Relaxed structures: Fm-3m Li2Te(111) on Imm2 SrSi6N8(010)

2 cells of Li2Te(111) on 1 of SrSi6N8(010), with [10-1] along [001]; the film is strained by +4.8% and −1.0% in the plane and −0.7% along its normal. The learned potential PET-MAD placed the film on the substrate, for up to three pairs of terminations. DFT then relaxed up to 6 Å on each side of the interface, with the rest of the substrate held and the rest of the film rigid, and the same atoms of each slab alone.

The interface (20 Li, 32 N, 24 Si, 4 Sr and 10 Te atoms), relaxed in r2SCAN+rVV10:
90
Lattice="4.8067 0 0 0 7.8632 0 0 0 50.4" pbc="T T F"
N 2.942 1.517 7.138
N 2.941 6.347 7.136
N 0.566 0.003 7.221
Si 2.269 0.001 7.606
Si 4.491 1.415 7.639
Si 4.492 6.452 7.636
Sr 2.422 3.936 8.774
N 0.28 2.337 8.87
N 0.281 5.532 8.867
Si 2.309 0 10.015
Si 4.748 1.608 10.38
Si 4.749 6.256 10.379
N 0.639 0 10.551
N 3.047 1.431 10.693
N 3.048 6.43 10.693
N 0.65 2.502 11.674
N 0.65 5.361 11.673
N 3.057 3.931 11.796
Si 2.355 2.335 12.014
Si 2.356 5.527 12.014
Si 4.715 3.932 12.32
Sr 0 0 13.498
N 2.671 1.637 13.498
N 2.671 6.226 13.498
Si 4.715 3.932 14.675
Si 2.349 2.332 14.985
Si 2.349 5.532 14.985
N 3.054 3.932 15.199
N 0.646 2.5 15.327
N 0.646 5.363 15.327
N 3.05 1.431 16.303
N 3.05 6.432 16.303
N 0.65 0 16.43
Si 4.753 1.6 16.645
Si 4.753 6.263 16.645
Si 2.312 0 16.954
N 0.268 2.294 18.132
Sr 2.403 3.932 18.132
N 0.268 5.569 18.132
Si 2.312 0 19.309
Si 4.76 1.6 19.617
Si 4.755 6.264 19.624
N 0.652 0.001 19.832
N 3.051 1.439 19.938
N 3.054 6.446 19.986
N 0.652 2.509 20.925
N 0.643 5.372 20.95
N 3.043 3.94 21.057
Si 2.354 2.334 21.243
Si 2.344 5.542 21.298
Si 4.705 3.932 21.602
N 2.722 1.621 22.737
N 2.649 6.24 22.806
Sr 4.787 7.796 22.829
Si 2.148 2.502 24.007
Si 4.677 3.908 23.957
Si 2.18 5.49 24.23
N 2.991 3.93 24.43
N 0.566 2.396 24.459
N 0.553 5.349 24.561
Li 0.314 1.425 26.059
Te 2.678 7.429 26.194
Li 0.046 5.638 26.369
Te 4.493 3.268 28.001
Li 3.739 0.735 28.496
Li 2.088 3.98 28.737
Li 4.399 3.04 30.633
Li 1.839 6.856 30.8
Te 4.252 0.305 31.4
Te 1.944 4.28 31.596
Li 1.9 1.617 32.438
Li 4.303 5.548 32.438
Li 4.307 0.342 34.32
Li 1.904 4.274 34.32
Te 1.902 1.635 35.239
Te 4.305 5.566 35.239
Li 4.303 2.928 36.157
Li 1.9 6.859 36.157
Li 1.904 1.653 38.039
Li 4.307 5.584 38.039
Te 4.305 2.945 38.958
Te 1.902 6.877 38.958
Li 4.301 0.297 39.876
Li 1.898 4.229 39.876
Li 4.316 2.943 41.733
Li 1.913 6.875 41.733
Te 4.309 0.309 42.679
Te 1.905 4.241 42.679
Li 1.907 1.596 43.299
Li 4.31 5.527 43.299

The strained slab of Fm-3m Li2Te(111) alone (20 Li and 10 Te atoms), relaxed in r2SCAN+rVV10:
30
Lattice="4.8067 0 0 0 7.8632 0 0 0 30.24" pbc="T T F"
Li 1.899 1.667 7.08
Li 4.3 5.598 7.08
Te 4.299 2.95 7.691
Te 1.896 6.881 7.695
Li 4.301 0.321 8.633
Li 1.898 4.253 8.639
Li 4.295 2.944 10.488
Li 1.883 6.878 10.493
Te 4.294 0.299 11.417
Te 1.889 4.232 11.417
Li 1.889 1.579 12.299
Li 4.292 5.51 12.299
Li 4.296 0.304 14.181
Li 1.893 4.236 14.181
Te 1.89 1.597 15.101
Te 4.293 5.528 15.101
Li 4.292 2.889 16.018
Li 1.889 6.821 16.018
Li 1.893 1.615 17.9
Li 4.296 5.546 17.9
Te 4.293 2.907 18.819
Te 1.89 6.839 18.819
Li 4.29 0.259 19.737
Li 1.886 4.191 19.737
Li 4.305 2.905 21.594
Li 1.902 6.837 21.594
Te 4.297 0.271 22.54
Te 1.894 4.203 22.54
Li 1.895 1.558 23.16
Li 4.298 5.489 23.16
